Relaxed surfaces of GdBi7In8S24 (Cm)

Miller indices refer to the conventional cell with roughly a = 13.0 Å, b = 15.5 Å, c = 9.8 Å, beta = 92.9°. A slab's termination, or an adsorbate's site, needn't be the most stable one. Unless it was free, the lattice is the bulk crystal's, which may come from another functional.

A (100) slab (14 Bi, 2 Gd, 16 In and 48 S atoms, net moment 14 μB), relaxed in r2SCAN with the first 24 atoms held:
80
Lattice="9.9429 0 0 0 15.6317 0 0 0 27.4863" pbc="T T F"
In 0.021 0 12.149
S 5.049 0 12.062
In 0.011 3.928 12.137
S 5.002 3.91 12.089
In 0.006 7.816 12.12
S 4.973 7.816 12.093
In 0.011 11.704 12.137
S 5.002 11.721 12.089
S 1.358 1.969 13.194
S 1.383 5.881 13.209
S 1.383 9.751 13.209
S 1.358 13.662 13.194
S 8.447 0 14.289
S 8.447 3.917 14.277
S 8.427 7.816 14.3
S 8.447 11.715 14.277
S 4.831 1.937 15.389
In 9.831 1.961 15.353
S 4.898 5.857 15.412
In 9.834 5.862 15.363
S 4.898 9.775 15.412
In 9.834 9.77 15.363
S 4.831 13.694 15.389
In 9.831 13.671 15.353
S 8.591 0 7.739
S 8.606 3.91 7.7
S 8.582 7.816 7.707
S 8.606 11.722 7.7
S 4.974 5.882 8.744
S 4.974 9.75 8.744
S 5.017 1.961 8.787
S 5.017 13.67 8.787
In 9.722 1.951 8.921
In 9.719 5.864 8.922
In 9.719 9.768 8.922
In 9.722 13.681 8.921
Bi 6.563 3.921 9.687
Bi 6.554 7.816 9.686
Bi 6.563 11.711 9.687
Gd 6.639 0 9.757
S 1.405 7.816 9.848
S 1.386 0 9.887
S 1.383 3.894 9.887
S 1.383 11.738 9.887
Bi 3.553 1.949 11.063
S 8.312 1.919 11.06
Bi 3.498 5.861 11.095
S 8.389 5.867 11.102
Bi 3.498 9.771 11.095
S 8.389 9.764 11.102
Bi 3.553 13.682 11.063
S 8.312 13.713 11.06
S 1.459 0 16.392
Bi 6.299 0 16.378
S 1.437 3.911 16.4
Bi 6.348 3.895 16.376
S 1.436 7.816 16.392
Gd 6.521 7.816 16.395
S 1.437 11.721 16.4
Bi 6.348 11.736 16.376
S 8.339 5.924 17.538
S 8.339 9.707 17.538
S 8.467 1.971 17.66
Bi 3.368 5.885 17.712
Bi 3.368 9.747 17.712
S 8.467 13.661 17.66
Bi 3.268 1.957 17.799
Bi 3.268 13.675 17.799
In 0.143 0 18.577
In 0.139 3.861 18.588
In 0.096 7.816 18.565
In 0.139 11.77 18.588
S 4.838 0 18.741
S 4.866 3.912 18.724
S 4.919 7.816 18.678
S 4.866 11.72 18.724
S 1.299 1.927 19.806
S 1.128 5.84 19.766
S 1.128 9.791 19.766
S 1.299 13.704 19.806

A (201) slab (14 Bi, 2 Gd, 16 In and 48 S atoms, net moment 14 μB), relaxed in r2SCAN with the first 24 atoms held:
80
Lattice="14.3296 0 0 5.8035 13.1017 0 0 0 25.5501" pbc="T T F"
In 12.502 1.142 11.372
S 4.173 2.716 11.441
In 10.372 4.41 11.363
S 16.415 6.022 11.437
In 8.233 7.697 11.363
S 14.306 9.31 11.425
In 6.108 10.968 11.372
S 12.154 12.569 11.437
S 14.58 2.452 12.335
S 8.147 12.338 12.335
S 12.39 5.741 12.407
S 10.267 9.003 12.407
S 18.901 12.3 13.143
S 10.969 2.467 13.152
S 8.798 5.725 13.156
S 6.697 9.03 13.152
S 6.911 2.186 14.103
S 4.798 5.434 14.103
In 0.768 0.5 14.209
In 12.957 3.793 14.194
In 10.831 7.049 14.177
S 16.953 8.695 14.159
In 8.715 10.31 14.194
S 14.817 11.979 14.159
S 16 10.412 7.827
S 8.022 0.557 7.851
S 5.863 3.816 7.874
S 3.759 7.109 7.851
S 13.954 6.761 8.565
S 11.833 10.02 8.565
S 3.772 0.147 8.668
S 1.662 3.389 8.668
In 9.586 1.596 9.359
In 7.438 4.84 9.398
In 5.341 8.118 9.359
In 17.569 11.433 9.354
Bi 16.084 8.112 9.538
Bi 13.931 11.42 9.538
Bi 5.865 1.548 9.612
S 11.681 2.93 9.608
Bi 3.791 4.735 9.612
S 9.524 6.198 9.616
S 7.41 9.494 9.608
S 19.685 12.81 9.622
Bi 14.46 4.774 10.337
Bi 12.383 8.059 10.329
Bi 10.221 11.288 10.337
Gd 2.132 1.388 10.464
S 8.191 2.981 10.917
S 6.043 6.281 10.917
S 18.267 9.576 10.89
S 16.153 12.824 10.89
S 15.161 5.188 14.641
S 13.08 8.512 14.634
S 10.884 11.761 14.641
S 2.949 1.919 14.659
Bi 10.974 0.144 15.203
Bi 8.862 3.445 15.171
Bi 6.739 6.707 15.171
Bi 4.576 9.975 15.203
S 13.788 1.996 15.929
S 7.409 11.798 15.929
Bi 7.284 0.097 15.999
Bi 5.166 3.362 15.975
S 11.669 5.288 15.958
Bi 3.038 6.621 15.999
S 9.561 8.528 15.958
Gd 15.233 9.913 15.971
In 3.676 0.057 16.195
In 1.541 3.338 16.195
In 13.752 6.624 16.157
In 11.626 9.892 16.157
S 7.287 4.742 16.942
S 17.364 11.3 16.932
S 9.414 1.463 16.956
S 5.15 8.015 16.956
S 5.236 1.093 17.721
S 3.12 4.345 17.721
S 15.331 7.675 17.652
S 13.227 10.909 17.652

A (401) slab (28 Bi, 4 Gd, 32 In and 96 S atoms, net moment 28 μB), relaxed in r2SCAN with the first 56 atoms held:
160
Lattice="15.6317 0 0 7.8158 21.0433 0 0 0 27.8895" pbc="T T F"
Bi 3.921 6.379 12.234
Bi 7.816 6.363 12.234
Bi 11.711 6.379 12.234
Gd 15.632 6.5 12.288
In 5.855 9.958 12.34
In 9.776 9.958 12.34
In 13.677 9.957 12.35
In 17.586 9.957 12.35
In 11.744 20.524 12.436
In 15.632 20.525 12.418
In 19.52 20.524 12.436
Bi 1.933 3.149 12.519
Bi 5.861 3.055 12.517
Bi 9.771 3.055 12.517
Bi 13.699 3.149 12.519
In 7.816 20.53 12.45
S 1.969 0.43 13.861
S 5.881 0.449 13.884
S 9.751 0.449 13.884
S 13.662 0.43 13.861
S 7.816 4.208 13.947
S 15.632 4.289 13.941
S 13.713 7.834 13.916
S 17.55 7.834 13.916
S 7.816 11.004 13.915
S 11.731 10.962 13.922
S 15.632 10.958 13.915
S 19.532 10.962 13.922
S 5.878 14.641 13.92
S 9.753 14.641 13.92
S 3.91 4.236 13.952
S 11.721 4.236 13.952
S 5.87 7.894 13.975
S 9.762 7.894 13.975
S 13.673 14.697 13.964
S 17.591 14.697 13.964
S 7.816 18.42 14.008
S 11.733 18.423 13.997
S 15.632 18.398 14.012
S 19.531 18.423 13.997
Bi 7.816 15.806 15.347
Bi 11.711 15.823 15.347
Bi 19.552 15.823 15.347
Gd 15.632 15.943 15.401
In 3.928 8.924 15.548
In 7.816 8.925 15.53
In 11.704 8.924 15.548
In 9.776 19.401 15.452
In 13.677 19.401 15.462
In 17.586 19.401 15.462
In 21.487 19.401 15.452
In 15.632 8.93 15.563
Bi 5.861 12.498 15.63
Bi 9.771 12.498 15.63
Bi 13.699 12.592 15.631
Bi 17.565 12.592 15.631
S 13.691 16.795 7.517
S 17.572 16.795 7.517
S 9.767 16.917 7.577
S 21.497 16.917 7.577
S 15.632 12.841 7.797
S 7.816 12.907 7.811
S 11.735 12.888 7.807
S 19.528 12.888 7.807
S 7.816 20.614 7.849
S 11.708 20.823 7.788
S 19.555 20.823 7.788
S 15.632 20.888 7.799
Bi 11.742 17.923 9.038
Bi 15.632 17.881 9.043
Bi 19.521 17.923 9.038
Bi 13.665 14.589 9.096
Bi 17.599 14.589 9.096
Bi 5.89 14.7 9.091
Bi 9.741 14.7 9.091
Gd 7.816 18.063 9.127
In 1.961 0.271 9.276
In 5.853 0.3 9.259
In 9.779 0.3 9.259
In 13.671 0.271 9.276
In 15.632 11.531 9.791
In 7.816 11.593 9.808
In 11.717 11.561 9.789
In 19.547 11.561 9.789
S 7.816 15.82 10.635
S 11.731 15.813 10.646
S 19.532 15.813 10.646
S 3.897 9.183 10.749
S 11.735 9.183 10.749
S 15.632 15.82 10.652
S 15.632 1.533 10.755
S 3.91 1.555 10.818
S 7.816 1.616 10.836
S 11.722 1.555 10.818
S 5.879 5.234 10.805
S 9.753 5.234 10.805
S 13.674 5.295 10.848
S 17.589 5.295 10.848
S 15.632 9.114 10.778
S 7.816 9.199 10.754
S 9.744 19.338 10.896
S 21.52 19.338 10.896
S 13.69 19.419 10.936
S 17.574 19.419 10.936
S 5.849 12.304 11.201
S 9.783 12.304 11.201
S 13.692 12.29 11.185
S 17.571 12.29 11.185
S 7.816 6.5 16.7
S 3.907 6.557 16.684
S 11.725 6.557 16.684
S 15.632 6.563 16.696
S 7.816 20.552 16.945
S 13.709 17.237 16.987
S 17.555 17.237 16.987
S 11.728 20.506 16.96
S 15.632 20.478 16.981
S 19.535 20.506 16.96
S 5.881 9.676 17.149
S 9.75 9.676 17.149
S 13.662 9.667 17.126
S 17.601 9.667 17.126
S 7.816 13.623 17.062
S 11.719 13.645 17.07
S 19.544 13.645 17.07
S 15.632 13.696 17.066
S 9.773 17.333 17.134
S 21.49 17.333 17.134
S 1.952 3.096 17.218
S 13.679 3.096 17.218
S 5.929 3.097 17.316
S 9.703 3.097 17.316
In 5.87 7.298 18.062
In 9.762 7.298 18.062
In 13.675 7.313 18.089
In 17.588 7.313 18.089
In 15.632 18.548 18.639
In 7.816 18.639 18.632
In 11.664 18.605 18.646
In 19.599 18.605 18.646
Bi 1.954 0.941 18.81
Bi 13.678 0.941 18.81
Bi 15.632 4.249 18.763
Bi 3.884 4.263 18.771
Bi 11.748 4.263 18.771
Bi 5.881 0.993 18.857
Bi 9.751 0.993 18.857
Gd 7.816 4.285 18.915
S 5.901 5.968 20.05
S 9.731 5.968 20.05
S 13.672 5.992 20.081
S 17.591 5.992 20.081
S 13.649 18.964 20.078
S 17.614 18.964 20.078
S 9.741 19.22 20.123
S 21.522 19.22 20.123
S 15.632 2.017 20.33
S 7.816 1.992 20.401
S 3.894 2.051 20.351
S 11.738 2.051 20.351
